Relaxed crystal structures

Ca2LaO2(AsO4) (Cmc21), no spin, relaxed in r2SCAN:
{"group": "Cmc2_1", "cell": {"a": 8.958, "b": 11.676, "c": 5.629}, "sites": [["Ca", "8b", 0.1984, 0.098, 0], ["La", "4a", 0, 0.3986, 0.0182], ["As", "4a", 0, 0.1845, 0.4653], ["O", "4a", 0, 0.0462, 0.3726], ["O", "4a", 0, 0.1986, 0.7663], ["O", "8b", 0.1598, 0.4946, 0.7553], ["O", "8b", 0.1511, 0.2469, 0.3361]]}

Ca2BiO2(AsO4) (Cmc21), relaxed in r2SCANh:
{"group": "Cmc2_1", "cell": {"a": 8.855, "b": 11.935, "c": 5.537}, "sites": [["Ca", "8b", 0.1974, 0.1062, 0], ["Bi", "4a", 0, 0.4104, 0.0093], ["As", "4a", 0, 0.1822, 0.4558], ["O", "4a", 0, 0.0535, 0.3252], ["O", "4a", 0, 0.1809, 0.759], ["O", "8b", 0.1516, 0.4979, 0.7495], ["O", "8b", 0.1563, 0.2449, 0.3453]]}
